Relaxed crystal structures

NbB (Cmcm), relaxed in PBE:
{"group": "Cmcm", "cell": {"a": 3.306, "b": 8.758, "c": 3.17}, "sites": [["Nb", "4c", 0, 0.1452, 0.25], ["B", "4c", 0, 0.4419, 0.25]]}

PtAl (Cmcm), relaxed in PBE:
{"group": "Cmcm", "cell": {"a": 2.816, "b": 9.965, "c": 4.317}, "sites": [["Pt", "4c", 0, 0.146, 0.25], ["Al", "4c", 0, 0.4108, 0.25]]}

IrSi (Cmcm), relaxed in PBE:
{"group": "Cmcm", "cell": {"a": 2.809, "b": 9.422, "c": 4.16}, "sites": [["Ir", "4c", 0, 0.1453, 0.25], ["Si", "4c", 0, 0.412, 0.25]]}

PtBe (Cmcm), relaxed in PBE:
{"group": "Cmcm", "cell": {"a": 2.815, "b": 8.73, "c": 3.792}, "sites": [["Pt", "4c", 0, 0.1448, 0.25], ["Be", "4c", 0, 0.4204, 0.25]]}

IrBe (Cmcm), relaxed in PBE:
{"group": "Cmcm", "cell": {"a": 2.818, "b": 8.376, "c": 3.728}, "sites": [["Ir", "4c", 0, 0.1409, 0.25], ["Be", "4c", 0, 0.4197, 0.25]]}

NbPt (Cmcm), relaxed in PBE:
{"group": "Cmcm", "cell": {"a": 2.812, "b": 10.576, "c": 4.541}, "sites": [["Nb", "4c", 0, 0.1558, 0.25], ["Pt", "4c", 0, 0.4205, 0.25]]}

TiIr (Cmcm), relaxed in PBE:
{"group": "Cmcm", "cell": {"a": 2.943, "b": 9.739, "c": 4.349}, "sites": [["Ti", "4c", 0, 0.151, 0.25], ["Ir", "4c", 0, 0.4083, 0.25]]}
